Relaxed structures from a DFT study of the aqueous cleavage of the Si-Si bond of SiF3-SiH3 (a cluster model of silicon) by HF; 3 further explicit waters

They can include metastable forms and fragments. Learned potentials proposed many of the starting structures.

The reactants' complex (4 F, 10 H, 3 O and 2 Si atoms, singlet), relaxed in B3LYP-D4 in a continuum of water:
19
pbc="F F F"
F -1.61 2.096 -2.021
Si -1.233 1.44 -0.599
F 0.3 1.849 -0.364
F -2.049 2.382 0.426
Si -1.853 -0.795 -0.422
F 0.21 -0.136 -2.466
O 2.22 -0.894 -1.361
O 2.046 -0.544 1.273
O -0.406 0.419 2.082
H -2.859 -0.894 0.664
H -0.679 -1.632 -0.105
H -2.476 -1.215 -1.699
H 1.066 -0.444 -2.006
H 2.152 -0.762 -0.37
H 2.991 -0.378 -1.645
H 2.219 -1.359 1.768
H 1.164 -0.231 1.588
H -0.307 1.256 2.565
H -0.896 -0.156 2.691

The products' complex (4 F, 10 H, 3 O and 2 Si atoms, singlet), relaxed in B3LYP-D4 in a continuum of water:
19
pbc="F F F"
F -3.487 0.676 -0.853
Si -1.878 0.495 -1.032
F -1.824 1.824 -2.066
F -1.922 -0.843 0.013
Si 2.229 -0.02 -1.192
F -1.382 -0.48 -2.241
O -0.288 -1.967 1.883
O 0.237 0.455 2.198
O -0.801 1.239 0.019
H 1.544 0.832 -2.193
H 3.503 -0.522 -1.765
H 2.523 0.777 0.024
H 0.111 -0.592 2.14
H 0.451 -2.488 1.527
H 1.366 -1.17 -0.833
H -0.888 -1.807 1.123
H 1.192 0.649 2.176
H -0.511 2.125 -0.248
H -0.177 0.817 1.321

An intermediate (4 F, 10 H, 3 O and 2 Si atoms, singlet), relaxed in B3LYP-D4 in a continuum of water:
19
pbc="F F F"
F 0.34 -0.598 -1.546
Si -0.976 -0.827 -0.576
F -2.002 -0.743 -1.928
F -1.582 0.603 -0.017
Si -1.844 -2.933 -0.026
F 0.107 -0.848 0.806
O -0.237 2.905 0.976
O 1.659 1.212 1.16
O 2.593 1.132 -1.21
H -1.637 -3.862 -1.17
H -3.311 -2.815 0.195
H -1.236 -3.541 1.186
H 1.124 0.368 1.153
H -0.928 2.285 0.675
H -0.563 3.271 1.814
H 0.948 1.963 1.145
H 2.122 1.227 0.236
H 1.958 0.486 -1.572
H 3.466 0.715 -1.301

An intermediate (4 F, 10 H, 3 O and 2 Si atoms, singlet), relaxed in B3LYP-D4 in a continuum of water:
19
pbc="F F F"
F -0.494 -1.165 0.737
Si -0.295 -0.974 -0.968
F 0.173 -1.133 -2.583
F -1.656 -1.945 -1.221
Si -1.457 1.078 -1.169
F 1.27 -0.243 -0.639
O 0.703 -2.713 -0.76
O 1.745 1.487 1.176
O -0.116 0.728 2.589
H -2.468 1.283 -0.087
H -2.216 1.178 -2.453
H -0.579 2.288 -1.126
H -0.858 1.354 2.634
H 1.466 -2.815 -1.355
H 1.031 -2.883 0.139
H 1.612 2.389 0.83
H 0.921 1.245 1.848
H 1.634 0.849 0.404
H -0.416 -0.007 2.003
